Relaxed structures: Fd-3m MgIn2S4(100) on I4/mmm Ba2HfS4(001)

2 cells of MgIn2S4(100) on 5 of Ba2HfS4(001), with [010] along [2-10]; the film is strained by +2.2% and +2.2% in the plane and −3.1% along its normal. The learned potential PET-MAD placed the film on the substrate, for up to three pairs of terminations. DFT then relaxed up to 6 Å on each side of the interface, with the rest of the substrate held and the rest of the film rigid, and the same atoms of each slab alone.

The interface (30 Ba, 15 Hf, 28 In, 14 Mg and 116 S atoms), relaxed in r2SCAN+rVV10:
203
Lattice="4.9221 9.8442 0 -9.8442 4.9221 0 0 0 56" pbc="T T F"
S -4.925 4.919 7.172
S -0.003 4.919 7.172
S -4.925 9.841 7.172
S -0.003 9.841 7.172
S 4.919 9.841 7.172
Ba -2.458 2.459 7.591
Ba -7.38 7.381 7.591
Ba -2.458 7.381 7.591
Ba 2.464 7.381 7.591
Ba -2.458 12.303 7.591
S -4.918 2.459 9.731
S 0.004 2.459 9.731
S -7.382 4.919 9.731
Hf -4.921 4.92 9.691
S -2.46 4.919 9.731
Hf 0.001 4.92 9.691
S -4.918 7.381 9.731
S 0.004 7.381 9.731
S -7.382 9.841 9.731
Hf -4.921 9.842 9.691
S -2.46 9.841 9.731
Hf 0.001 9.842 9.691
S 2.462 9.841 9.731
S -4.918 12.303 9.731
Hf -4.921 14.764 9.691
Ba -2.461 2.461 11.965
Ba -7.383 7.383 11.965
Ba -2.461 7.383 11.965
Ba 2.461 7.383 11.965
Ba -2.461 12.305 11.965
S 0 0 12.284
S -4.922 4.922 12.284
S 0 4.922 12.284
S -4.922 9.844 12.284
S 0 9.844 12.284
S -2.461 2.461 15.039
S -7.383 7.383 15.039
S -2.461 7.383 15.039
S 2.461 7.383 15.039
S -2.461 12.305 15.039
Ba 0 0 15.358
Ba -4.922 4.922 15.358
Ba 0 4.922 15.358
Ba -4.922 9.844 15.358
Ba 0 9.844 15.358
S -4.922 2.461 17.596
Hf -2.461 2.461 17.596
S 0 2.461 17.596
S -7.383 4.922 17.596
S -2.461 4.922 17.596
S 2.461 4.922 17.596
Hf -7.383 7.383 17.596
S -4.922 7.383 17.596
Hf -2.461 7.383 17.596
S 0 7.383 17.596
Hf 2.461 7.383 17.596
S -2.461 9.844 17.596
S 2.461 9.844 17.596
S -4.922 12.305 17.596
Hf -2.461 12.305 17.596
Ba 0 0 19.834
Ba -4.922 4.922 19.834
Ba 0 4.922 19.834
Ba -4.922 9.844 19.834
Ba 0 9.844 19.834
S -2.461 2.461 20.152
S -7.383 7.383 20.152
S -2.461 7.383 20.152
S 2.461 7.383 20.152
S -2.461 12.305 20.152
S 0 0 22.908
S -4.922 4.922 22.908
S 0 4.922 22.908
S -4.922 9.844 22.908
S 0 9.844 22.908
Ba -2.461 2.461 23.227
Ba -7.383 7.383 23.227
Ba -2.461 7.383 23.227
Ba 2.461 7.383 23.227
Ba -2.461 12.305 23.227
S -4.894 12.274 25.349
S -2.49 4.898 25.415
S 2.419 4.874 25.375
S -4.939 7.369 25.435
Hf 4.897 9.82 25.409
Hf -0.006 9.856 25.363
S 2.437 9.864 25.356
Hf -4.958 4.917 25.549
Hf -0.039 4.942 25.515
S -0.051 7.422 25.467
Hf -4.953 9.819 25.515
S -0.069 12.29 25.527
S -0.016 2.454 25.59
S -7.422 4.952 25.568
S -2.456 9.811 25.658
Ba 2.462 7.274 27.483
Ba -2.405 2.604 27.73
Ba -2.695 7.333 27.76
Ba -7.509 7.459 27.819
S 4.715 9.516 27.905
Ba -2.598 12.252 27.863
S -0.054 5.139 28.012
S -5.163 9.818 27.994
S -4.867 4.96 28.054
S 0.453 10.027 28.132
S -0.315 2.226 30.118
In 0.008 9.029 30.333
S -2.393 9.361 30.319
In 4.426 9.615 30.443
S 2.307 7.899 30.481
S -3.337 13.338 30.759
Mg -3.085 11.214 31.735
Mg -0.494 3.535 32.037
S -3.978 7.084 32.74
S -7.355 6.17 32.755
In 2.391 7.329 32.939
S -2.737 3.531 33.008
S 1.333 4.837 32.977
S 0.083 8.663 33
S 3.535 9.767 33.037
S -5.21 10.76 32.988
S -1.011 12.2 32.999
In -5.194 4.902 33.163
In -6.159 8.339 33.224
In 1.279 10.943 33.336
Mg -2.062 7.858 34.123
Mg -9.176 5.448 34.269
S 2.416 7.138 35.536
S -0.129 2.507 35.596
In -2.535 3.659 35.603
In 1.119 4.836 35.574
S -1.286 5.95 35.593
S -2.62 9.832 35.588
In -5.021 10.963 35.583
In -1.345 12.138 35.593
S -3.715 13.263 35.597
S -4.996 4.637 35.671
S -6.308 8.652 35.721
S 1.113 11.16 35.8
Mg -5.62 6.646 36.908
Mg 1.763 9.107 36.908
In -0.081 2.333 38.21
S -2.411 3.624 38.19
S 1.016 4.734 38.191
S -7.596 5.966 38.236
In -1.312 6.026 38.213
S -3.642 7.315 38.237
S -0.213 8.427 38.236
In -2.542 9.716 38.21
S 3.741 9.776 38.237
S -4.872 11.007 38.19
S -1.445 12.118 38.191
In -3.773 13.409 38.213
Mg -4.39 2.955 39.518
Mg -6.851 10.338 39.518
S -0.021 2.208 40.797
S -5.065 4.933 40.844
In -7.465 6.028 40.821
S -1.374 6.162 40.795
In -3.775 7.263 40.822
S 2.318 7.394 40.844
S -6.175 8.359 40.844
In -0.082 8.489 40.821
S -2.482 9.592 40.797
In 3.608 9.723 40.822
S 1.208 10.82 40.844
S -3.835 13.545 40.795
Mg -0.698 4.184 42.125
Mg -3.159 11.568 42.125
S -2.775 3.548 43.219
S -5.236 10.931 43.219
In -5.105 4.788 43.443
S -7.354 6.087 43.414
S -3.96 7.165 43.414
In 2.278 7.249 43.443
In -6.296 8.512 43.428
S 0.03 8.548 43.414
S 3.423 9.626 43.414
In 1.087 10.973 43.428
S 1.23 4.859 43.581
S -1.231 12.242 43.581
Mg -9.269 5.198 44.663
Mg -1.886 7.659 44.663
In -2.505 3.686 45.681
In -4.966 11.069 45.681
S -0.21 2.383 45.782
S -2.671 9.767 45.782
S -6.179 8.768 45.981
S 1.204 11.23 45.981
S -4.923 4.698 46.091
S 2.46 7.159 46.091
S -1.354 5.836 46.241
S -3.815 13.219 46.241
In 1.055 4.798 46.254
In -1.406 12.181 46.254
Mg -4.68 7.041 46.966
Mg 2.704 9.502 46.966
In -0.086 2.155 48.294
In -2.547 9.538 48.294
S 1.16 4.127 48.675
S -1.301 11.51 48.675
S -3.765 7.704 49.053
S 3.618 10.165 49.053

The strained slab of Fd-3m MgIn2S4(100) alone (28 In, 14 Mg and 56 S atoms), relaxed in r2SCAN+rVV10:
98
Lattice="4.9221 9.8442 0 -9.8442 4.9221 0 0 0 33.6" pbc="T T F"
S -0.194 2.28 7.252
S -2.655 9.662 7.252
S -6.22 4.771 7.642
S 1.164 7.231 7.642
In -8.197 6 7.997
In -0.814 8.46 7.997
Mg -0.881 3.268 9.291
Mg -3.342 10.652 9.29
In -5.567 4.846 10.063
S -4.531 7.25 10.093
In 1.816 7.307 10.063
S 2.852 9.711 10.094
S -3.198 3.447 10.224
S -5.659 10.83 10.224
S 0.855 4.704 10.329
S -1.605 12.087 10.328
S -7.983 6.098 10.523
S -0.6 8.559 10.524
In -6.689 8.407 10.612
In 0.695 10.868 10.612
Mg -0.237 0.406 11.652
Mg -2.699 7.79 11.652
S -5.503 4.668 12.74
S 1.879 7.129 12.74
S -0.73 2.474 12.909
In -3.109 3.619 12.871
In 0.606 4.811 12.887
S -1.817 5.873 12.907
S -3.191 9.858 12.909
In -5.571 11.002 12.871
In -1.854 12.195 12.887
S -4.277 13.255 12.907
S -6.817 8.67 13.083
S 0.567 11.131 13.084
Mg -6.179 6.602 14.195
Mg 1.204 9.063 14.195
In -0.64 2.29 15.498
S -2.97 3.58 15.477
S 0.457 4.691 15.478
S -8.155 5.922 15.523
In -1.871 5.982 15.501
S -4.201 7.272 15.524
S -0.772 8.383 15.523
In -3.101 9.673 15.498
S 3.182 9.733 15.524
S -5.431 10.964 15.477
S -2.004 12.074 15.478
In -4.332 13.365 15.501
Mg -4.949 2.911 16.805
Mg 2.434 5.373 16.805
S -0.58 2.165 18.084
S -5.624 4.89 18.132
In -8.024 5.984 18.109
S -1.933 6.119 18.083
In -4.334 7.219 18.109
S 1.759 7.351 18.132
S -6.735 8.315 18.132
In -0.641 8.445 18.109
S -3.042 9.548 18.084
In 3.049 9.68 18.109
S 0.649 10.776 18.132
S -4.394 13.502 18.083
Mg -1.257 4.141 19.413
Mg -3.718 11.524 19.413
S -3.334 3.505 20.507
S -5.795 10.888 20.507
In -5.664 4.745 20.731
S -7.913 6.043 20.701
S -4.519 7.122 20.701
In 1.719 7.206 20.731
In -6.855 8.469 20.716
S -0.529 8.504 20.701
S 2.864 9.582 20.701
In 0.528 10.93 20.716
S 0.671 4.816 20.869
S -1.79 12.199 20.869
Mg 0.016 0.233 21.95
Mg -2.445 7.616 21.95
In -3.064 3.642 22.969
In -5.525 11.025 22.969
S -0.769 2.34 23.069
S -3.23 9.723 23.069
S -6.738 8.725 23.268
S 0.645 11.186 23.268
S -5.482 4.654 23.378
S 1.901 7.115 23.378
In 0.496 4.755 23.542
S -1.913 5.792 23.529
In -1.965 12.138 23.542
S -4.374 13.175 23.529
Mg -5.239 6.998 24.253
Mg 2.145 9.459 24.253
In -0.645 2.111 25.581
In -3.106 9.495 25.581
S 0.601 4.083 25.963
S -1.86 11.467 25.963
S -4.324 7.66 26.34
S 3.059 10.122 26.34
